Relaxed structures: amorphous Ti32Ge31Nb26Ta11 oxide

A learned potential made each cell by melting and quenching, and DFT then relaxed it at 0 K.

A cell of the glass, with its volume free (Ge10Nb8O70Ta4Ti10), relaxed in r2SCAN+rVV10:
102
Lattice="11.1448 0 0 0 11.1448 0 0 0 11.1448" pbc="T T T"
O 0.906 10.865 0.354
O 4.524 8.141 0.489
O 9.388 10.215 0.499
O 5.122 3.602 0.593
Ti 7.707 10.928 0.682
O 9.865 2.757 0.818
Ge 1.284 6.53 0.821
O 0.54 8.134 0.793
O 2.422 3.94 0.987
O 11.111 5.419 1.019
O 3.225 1.578 1.409
O 5.991 6.187 1.746
O 8.972 7.321 1.716
O 7.065 9.436 1.695
O 7.575 1.113 1.844
Ti 7.218 7.689 1.806
O 3.106 10.06 1.821
Ti 1.731 0.199 1.915
O 7.59 3.748 2.02
Ta 5.889 4.401 2.13
O 2.503 6.714 2.11
Nb 3.612 8.369 2.167
Nb 8.959 2.377 2.483
O 1.088 1.781 2.708
Ta 2.403 3.099 2.695
O 4.33 3.62 3.126
O 9.773 0.833 3.18
O 10.139 3.799 3.188
O 5.101 8.553 3.237
O 0.872 10.349 3.191
O 0.313 7.055 3.433
Ti 9.747 7.449 3.356
O 1.59 4.61 3.479
O 7.299 7.514 3.812
O 2.588 8.315 3.968
O 9.564 9.161 3.961
Ge 10.497 10.632 3.986
O 6.266 4.772 4.16
O 9.08 5.926 4.256
O 3.866 6.064 4.296
Nb 1.906 6.347 4.359
O 8.317 2.745 4.484
O 2.837 2.68 4.826
O 3.661 10.552 4.788
Ti 9.768 4.094 4.874
Ti 4.136 4.364 4.946
Ge 7.406 5.965 4.91
Ti 5.93 8.512 4.857
O 5.762 1.667 5.051
O 6.367 10.153 5.373
Ge 5.011 0.183 5.577
O 11.065 2.994 5.594
O 11.121 5.567 5.62
Ge 2.877 9.058 5.578
O 10.67 11.061 5.683
Nb 6.885 3.058 5.841
O 2.479 4.889 5.867
Ge 1.594 3.318 5.956
O 6.514 7.051 6.043
O 1.77 7.401 6.022
O 8.056 4.694 6.066
O 4.452 8.334 6.153
O 5.277 4.018 6.343
O 1.858 9.881 6.728
O 10.643 8.472 6.928
Nb 0.089 6.673 7.08
O 4.432 0.363 7.232
O 7.574 2.321 7.341
Nb 0.056 10.262 7.292
O 1.748 3.053 7.657
Ti 5.397 7.258 7.68
O 9.594 6.213 8.005
O 4.001 6.349 8.242
O 9.521 10.71 8.231
O 6.831 0.038 8.252
O 0.91 0.633 8.286
O 1.255 5.921 8.292
O 6.836 6.498 8.549
Nb 8.501 1.07 8.628
O 10.052 2.21 8.679
O 5.372 8.756 8.798
Ge 0.673 2.435 8.904
Nb 5.114 0.08 8.974
Ge 2.714 5.63 9.199
O 0.603 9.536 9.323
Ta 8.482 6.564 9.514
O 3.341 4.079 9.597
O 3.425 10.41 9.69
O 4.796 1.667 9.841
Ti 1.757 10.969 9.815
O 0.41 3.941 9.885
O 9.619 7.97 9.993
O 1.932 1.787 10.131
O 8.056 1.051 10.372
O 8.901 5.037 10.509
Ge 5.763 8.656 10.53
O 2.382 6.579 10.61
O 6.109 10.382 10.685
O 7.139 7.599 10.866
Ti 10.688 9.194 10.872
Ta 3.555 2.774 10.968
Ge 10.373 4.207 11.125

A cell of the glass, with its volume free (Ge10Nb9O70Ta3Ti10), relaxed in r2SCAN+rVV10:
102
Lattice="11.0933 0 0 0 11.0933 0 0 0 11.0933" pbc="T T T"
Ti 2.82 4.515 0.06
Nb 0.05 3.271 0.167
O 7.562 9.135 0.214
O 4.052 11.069 0.247
O 3.114 6.45 0.297
Ti 6.524 7.679 0.346
O 1.07 11.058 0.347
O 2.28 8.707 0.51
O 6.865 4.201 0.832
O 1.12 4.696 0.82
Ge 5.615 2.999 0.926
O 8.044 6.364 0.91
O 4.04 3.738 1.114
O 10.126 9.431 1.303
Nb 2.618 10.577 1.356
O 8.198 0.454 1.585
O 10.937 2.263 1.645
Ge 8.431 9.817 1.566
Ge 2.579 7.445 1.819
O 5.808 7.609 1.964
O 5.873 1.949 2.32
Ti 7.99 4.892 2.281
O 0.9 7.079 2.294
O 9.953 4.97 2.492
O 8.616 2.964 2.591
O 2.631 0.644 2.72
Ge 7.566 1.569 2.749
O 2.896 9.102 2.781
O 3.456 6.379 2.904
O 7.874 9.196 3.074
Ti 10.376 2.666 3.513
Nb 0.122 5.912 3.51
O 7.677 6.319 3.465
O 6.724 4.144 3.62
Ti 6.439 8.156 3.601
O 1.12 2.465 3.941
O 5.224 9.459 3.956
O 9.724 1.224 4.24
O 1.682 5.226 4.311
O 7.16 1.237 4.433
O 5.314 6.713 4.551
O 4.152 1.763 4.651
O 10.442 7.098 4.673
Nb 2.32 1.38 4.79
O 10.361 4.103 4.833
Ta 3.488 5.831 4.76
Ta 3.511 9.407 4.766
Ti 5.744 2.649 4.865
O 4.707 4.31 4.953
Nb 6.744 5.522 5.046
O 2.016 10.601 4.971
O 9.514 9.66 5.178
O 3.017 7.73 5.268
O 7.281 7.881 5.372
Ti 8.685 0.12 5.524
Nb 9.076 7.932 5.788
O 7.014 3.686 5.95
O 8.53 5.778 5.956
O 4.322 10.249 6.329
Ge 9.787 4.603 6.412
O 7.235 10.467 6.427
O 2.003 1.792 6.599
O 5.896 1.695 6.675
O 3.106 5.513 6.651
O 6.094 5.98 6.949
O 9.601 0.594 6.98
Ge 5.713 11.038 7.031
O 10.842 5.753 7.234
O 0.611 8.508 7.164
O 9.169 3.266 7.333
O 9.214 7.985 7.598
Ta 7.186 3.041 7.791
O 1.346 3.843 8
Ge 2.296 5.31 8.149
O 5.393 3.653 8.21
Ge 1.148 9.668 8.299
O 0.726 0.268 8.404
Ti 10.782 7.174 8.39
Nb 1.657 2.04 8.536
Nb 5.532 5.516 8.577
O 4.241 6.991 8.613
Ti 9.584 1.097 8.726
O 7.833 1.599 8.823
O 5.591 10.861 8.793
O 3.35 1.376 8.936
O 7.523 4.596 8.87
O 2.776 9.463 8.929
O 1.555 6.661 9.011
O 3.513 4.769 9.402
O 10.865 2.273 9.463
O 9.663 6.519 9.704
O 0.182 8.915 9.676
Ge 4.69 0.764 9.899
Nb 3.361 7.951 9.943
O 6.522 6.435 9.999
O 9.565 10.987 10.078
O 1.905 2.922 10.428
Ti 8.38 5.488 10.381
O 5.666 2.066 10.533
O 4.927 8.473 10.681
O 9.477 4.098 10.947
Ge 10.79 10.072 10.918

A cell of the glass, with its volume free (Ge10Nb8O70Ta4Ti10), relaxed in r2SCAN+rVV10:
102
Lattice="10.9612 0 0 0 10.9612 0 0 0 10.9612" pbc="T T T"
O 9.728 8.592 0.021
O 6.962 1.45 0.395
O 6.489 5.165 0.462
O 2.623 5.89 0.533
O 3.854 10.83 0.457
Ta 9.914 4.636 0.633
Ta 6.334 3.25 0.729
Ta 5.265 9.189 0.746
O 8.378 3.454 0.836
O 7.134 9.069 0.784
O 4.688 7.477 1.11
O 9.481 6.291 1.383
O 9.506 0.854 1.495
Nb 8.659 8.183 1.585
O 3.177 1.909 1.685
O 10.837 3.911 2.146
Ti 3.445 6.495 2.097
Ge 3.45 0.164 2.205
O 5.736 3.061 2.454
O 4.748 9.85 2.47
O 3.529 4.656 2.645
O 2.213 7.693 2.598
O 1.871 10.46 2.641
O 7.32 7.315 2.715
O 9.198 9.49 2.693
Ti 9.062 0.487 3.165
Nb 3.68 3.009 3.382
O 7.749 1.688 3.607
Ge 1.987 9.065 3.693
O 4.078 0.899 3.755
Ti 0.351 3.609 3.86
O 10.533 1.353 3.995
O 4.19 6.708 4.039
O 1.976 2.78 4.126
O 7.35 4.876 4.05
O 9.632 6.635 4.105
Ti 6.769 3.15 4.175
O 1.099 5.321 4.159
Ge 7.891 6.528 4.152
O 0.543 8.587 4.535
O 5.006 3.139 4.729
O 3.305 9.336 4.838
O 6.196 10.127 4.927
Ge 4.509 10.602 4.937
O 9.984 3.838 5.065
Nb 0.301 6.717 5.067
O 8.986 10.499 5.051
O 7.64 7.708 5.467
Ge 10.313 0.607 5.602
Nb 3.885 6.381 5.786
O 3.082 4.638 5.898
O 7.262 3.083 6.068
Nb 7.504 9.44 6.127
O 2.004 7.143 6.226
O 0.807 10.946 6.258
O 4.251 0.545 6.389
O 5.55 5.641 6.395
O 9.296 1.751 6.527
Ge 9.09 3.624 6.561
O 10.553 6.145 6.659
O 8.156 5.08 7.07
O 4.134 7.866 7.05
Ge 6.434 4.325 7.157
O 4.97 3.032 7.326
O 6.878 0.62 7.428
Ti 3.058 3.715 7.445
O 6.393 8.98 7.494
O 8.925 9.922 7.512
Ge 5.273 1.289 7.564
O 2.08 2.081 7.588
O 2.703 9.98 7.814
Ti 2.24 8.227 7.898
Ge 1.411 0.275 7.983
O 10.164 3.824 8.009
Ti 8.608 0.908 8.179
O 1.474 4.455 8.15
O 10.77 1.181 8.403
Ti 10.293 5.855 8.482
O 9.339 7.461 8.529
O 3.766 5.037 8.625
Ti 5.2 8.081 8.607
O 0.555 9.453 8.653
O 0.981 6.886 8.775
O 6.451 4.227 8.922
O 4.473 1.077 9.108
Nb 0.617 2.835 9.143
O 8.256 2.269 9.167
Ta 9.763 9.159 9.169
O 6.456 7.038 9.347
O 3.254 7.489 9.298
Nb 2.313 5.671 9.666
O 1.773 0.933 9.759
Ge 7.133 5.535 9.839
O 5.082 9.379 9.822
O 8.923 10.889 9.839
O 8.876 5.358 9.896
O 2.288 3.299 10.166
O 0.3 5.032 10.207
Nb 3.397 1.662 10.522
O 10.421 2.686 10.635
O 4.729 3.047 10.798
Ti 8.754 1.551 10.95

A cell of the glass, with its volume free (Ge9Nb8O68Ta4Ti10), relaxed in r2SCAN+rVV10:
99
Lattice="11.0097 0 0 0 11.0097 0 0 0 11.0097" pbc="T T T"
O 6.647 4.899 0.06
O 5.829 7.784 0.106
O 7.118 10.568 0.071
O 2.49 0.607 0.188
Ti 8.604 0.562 0.354
Ti 1.233 1.899 0.355
O 0.219 6.253 0.403
Ge 7.137 8.872 0.525
O 1.684 3.624 0.688
O 0.426 9.112 0.865
O 4.574 10.024 1.286
O 10.836 1.16 1.399
Ge 0.679 4.873 1.398
O 5.972 2.385 1.622
Ge 3.238 6.457 1.618
O 9.129 10.289 1.709
O 4.801 5.815 1.96
O 10.389 3.937 2.097
Ti 10.792 10.315 2.118
O 2.689 7.977 2.259
O 7.165 8.857 2.289
O 1.894 5.609 2.516
O 8.444 1.973 2.934
Ge 4.499 10.503 2.972
Ta 10.386 2.357 3.214
O 2.977 0.244 3.307
O 5.926 0.467 3.349
O 1.291 2.267 3.311
O 6.7 4.195 3.349
Nb 6.624 2.249 3.45
Ge 5.578 5.47 3.51
O 0.385 9.069 3.522
Ti 1.398 7.456 3.568
O 10.394 0.352 3.859
O 4.442 2.622 3.862
O 10.883 6.426 3.879
O 4.949 9.097 3.946
Nb 6.801 8.672 4.046
O 6.475 6.843 4.136
Nb 2.912 1.901 4.411
O 4.257 5.174 4.62
O 8.842 8.238 4.652
O 10.315 3.265 4.847
O 2.35 7.318 5.051
Nb 10.724 10.005 5.248
O 7.276 10.122 5.228
O 6.927 2.439 5.391
Ta 9.767 6.801 5.383
O 8.509 5.437 5.489
O 2.066 3.206 5.717
O 1.247 10.791 5.742
O 3.51 0.874 5.894
Ge 0.456 3.688 6.128
O 0.188 8.142 6.136
Ge 4.564 5.021 6.325
O 0.384 5.469 6.394
O 9.503 10.472 6.539
O 6.012 5.922 6.679
Ti 1.58 6.912 6.713
O 4.846 3.414 7.043
O 3.185 5.832 7.051
Nb 7.415 10.413 7.071
Ti 2.519 0.077 7.186
Ti 7.718 5.669 7.19
O 6.019 0.635 7.251
Ta 6.86 2.405 7.27
O 9.142 6.999 7.336
O 6.022 9.029 7.276
O 10.768 2.731 7.398
O 3.164 9.4 7.406
O 8.365 1.272 7.743
O 7.857 3.987 7.769
O 0.785 0.127 8.14
Ge 4.626 8.987 8.321
O 3.134 1.35 8.448
Nb 10.399 1.197 8.499
O 1.688 7.031 8.59
O 8.158 9.446 8.578
Nb 3.933 2.952 8.922
O 2.466 4.145 8.902
O 4.536 7.338 8.909
O 7.398 6.579 8.963
O 6.003 2.513 9.074
Ti 3.133 5.88 9.084
Ti 8.894 7.947 9.084
O 4.793 4.994 9.27
O 10.692 8.306 9.35
O 4.738 10.238 9.577
O 0.278 2.156 9.894
O 9.605 0.186 9.952
Ti 5.973 6.321 10.008
O 2.515 8.973 10.334
Nb 0.975 7.878 10.578
O 4.284 2.809 10.734
O 8.018 2.252 10.94
O 2.809 6.373 10.93
O 8.531 8.042 10.897
Ge 3.563 10.261 10.893
Ta 6.293 3.082 10.958

A cell of the glass, with its volume free (Ge10Nb8O67Ta2Ti11), relaxed in r2SCAN+rVV10:
98
Lattice="10.8417 0 0 0 10.8417 0 0 0 10.8417" pbc="T T T"
O 1.039 2.087 0.052
O 9.535 8.829 0.249
O 0.288 5.827 0.32
O 9.493 3.515 0.403
Ti 2.726 1.837 0.518
Ta 10.052 1.792 0.511
O 2.048 10.455 0.473
O 6.299 9.935 0.572
O 8.343 0.667 0.772
O 2.688 5.711 1.005
O 3.626 3.249 1.208
O 5.799 1.858 1.299
O 1.108 7.916 1.306
O 3.89 8.362 1.353
Ge 2.363 9.137 1.6
Ti 4.668 6.288 1.682
O 6.065 7.42 1.747
O 0.922 3.946 1.991
Ge 7.139 0.983 2.059
Ti 5.566 9.224 2.105
Ge 5.016 3.138 2.227
O 10.468 1.457 2.325
Nb 1.121 5.865 2.297
O 2.24 1.609 2.445
O 5.437 4.788 2.522
O 4.263 10.663 2.46
O 10.094 6.036 2.574
O 7.609 2.4 3.006
O 6.91 10.388 3.015
Ti 0.735 2.615 3.219
O 1.969 9.846 3.201
O 3.7 6.701 3.385
Ti 3.286 0.653 3.641
O 8.207 7.695 3.732
O 4.488 2.402 3.828
O 1.596 4.942 4.022
Ge 9.085 6.206 3.995
O 1.149 7.377 3.957
O 5.384 8.567 4.046
O 7.965 4.888 4.093
O 10.058 9.738 4.104
O 10.171 3.296 4.206
Ge 0.823 9.046 4.324
Ta 8.375 3.086 4.619
Ge 6.933 8.188 4.809
O 1.353 1.458 4.884
O 8.559 1.204 5.15
Nb 4.365 6.94 5.081
Ge 8.951 10.387 5.308
O 3.73 0.179 5.352
O 4.413 5.015 5.368
O 10.112 6.327 5.428
Ti 4.751 3.308 5.504
Ti 1.077 5.878 5.45
O 6.226 6.792 5.619
O 7.604 9.426 5.841
O 6.576 3.206 5.912
O 1.372 9.616 5.88
O 2.619 6.723 6.245
Ti 0.995 0.573 6.383
O 8.948 3.749 6.452
O 4.233 8.448 6.478
O 0.927 4.48 6.618
O 3.721 2.749 6.845
O 9.997 10.516 6.798
Ti 3.894 10.251 6.97
O 10.763 1.852 7.47
Ti 10.517 3.67 7.558
O 2.251 0.426 7.77
O 4.985 0.515 7.775
Nb 7.373 3.534 7.767
O 8.006 1.775 8.005
Nb 3.389 7.286 8.097
Ge 9.312 0.644 8.189
O 6.898 5.327 8.235
O 3.195 5.359 8.45
Ti 4.211 2.127 8.512
O 5.07 7.133 8.613
O 5.762 2.983 8.728
O 3.347 9.206 8.7
O 8.15 10.194 8.736
O 9.039 4.042 8.795
O 0.514 4.373 9.238
O 9.967 6.732 9.247
O 0.752 9.381 9.29
O 1.967 7.067 9.545
Ge 2.261 10.369 9.471
O 3.003 3.248 9.704
O 10.081 0.726 9.752
Nb 6.562 6.26 9.841
O 3.502 0.854 9.905
O 7.195 8.029 9.882
Nb 2.21 4.98 9.988
Ge 9.718 5.038 10.203
Nb 0.183 7.835 10.265
Nb 7.95 9.626 10.465
O 8.065 5.599 10.729
O 5.082 5.638 10.792

A cell of the glass, with its volume free (Ge10Nb8O70Ta4Ti10), relaxed in r2SCAN+rVV10:
102
Lattice="10.8644 0 0 0 10.8644 0 0 0 10.8644" pbc="T T T"
Ti 0.463 5.87 0.067
O 10.059 7.337 0.092
O 2.115 6.613 0.172
O 4.271 8.387 0.411
Nb 6.351 9.076 0.36
O 2.217 0.668 0.457
O 6.306 7.135 0.634
O 4.946 2.018 0.743
O 10.681 10.116 0.706
Ta 3.015 2.377 0.898
Ti 8.218 1.555 0.953
Ti 6.793 5.464 1.033
O 7.324 10.85 1.011
O 7.285 3.105 1.371
Ge 1.305 10.496 1.546
Ge 9.117 7.483 1.624
O 0.225 5.21 1.685
O 1.412 2.955 1.81
O 8.422 5.885 1.769
O 7.862 8.676 1.929
O 2.237 9.12 1.998
O 9.582 1.555 2.096
O 3.801 3.775 2.094
O 5.526 9.552 2.174
Nb 5.653 2.668 2.361
Ti 3.94 8.592 2.429
O 5.888 4.808 2.518
O 3.625 1.308 2.661
O 4.231 6.823 2.719
O 10.359 7.896 2.79
Ge 0.912 4.186 3.024
Ti 7.157 10.239 3.049
O 0.966 0.523 3.072
O 6.56 1.175 3.084
Ta 4.097 5.138 3.501
O 2.214 5.247 3.605
O 9.06 10.252 3.715
Ti 9.887 0.98 3.822
Ge 2.419 1.304 3.893
O 3.882 8.973 4.225
O 4.998 3.227 4.324
O 10.509 4.046 4.294
O 1.819 2.852 4.447
O 8.654 2.129 4.46
Nb 10.134 8.363 4.607
O 6.53 9.734 4.64
O 8.404 7.462 4.739
O 1.105 9.203 4.692
O 7.202 4.812 5.022
O 2.922 0.414 5.265
Ti 8.782 3.738 5.281
O 4.589 5.442 5.353
O 0.084 1.071 5.547
O 0.133 6.992 5.514
Nb 2.697 9.401 5.603
Ti 7.538 6.444 5.936
Ti 0.688 2.928 6.053
O 9.688 9.5 6.132
Ta 5.506 3.576 6.16
O 5.852 7.495 6.2
Ge 5.916 9.259 6.19
O 3.022 7.524 6.408
O 9.094 5.431 6.479
O 7.357 2.939 6.572
O 9.888 3.126 6.671
O 1.111 4.792 6.836
O 5.046 1.942 6.851
Ge 10.714 5.997 6.922
O 4.373 9.855 6.871
Ti 10.478 10.771 7.017
Nb 4.223 6.365 7.179
O 1.505 10.103 7.191
O 3.948 4.306 7.371
O 8.142 7.605 7.437
O 6.775 10.252 7.356
O 1.745 2.527 7.491
O 6.293 5.236 7.465
O 9.115 0.905 7.632
Ge 8.106 2.227 8.056
Nb 5.406 0.394 8.283
O 10.7 6.892 8.412
Ta 2.227 4.077 8.525
O 2.817 6.021 8.617
O 4.775 7.445 8.714
Ge 2.119 10.697 8.743
O 3.566 0.731 8.801
O 10.014 9.566 8.826
O 6.674 1.62 8.93
O 8.417 3.686 8.963
Ge 7.141 4.905 9.017
Nb 9.002 7.788 9.009
O 0.665 0.752 9.117
O 2.223 9.113 9.531
O 0.734 4.589 9.623
O 8.133 6.181 9.676
O 5.548 10.128 9.837
Nb 3.263 7.629 9.919
Ge 10.216 10.833 10.026
O 2.983 3.257 10.058
O 7.877 8.849 10.13
O 9.115 1.295 10.228
O 6.054 4.662 10.344
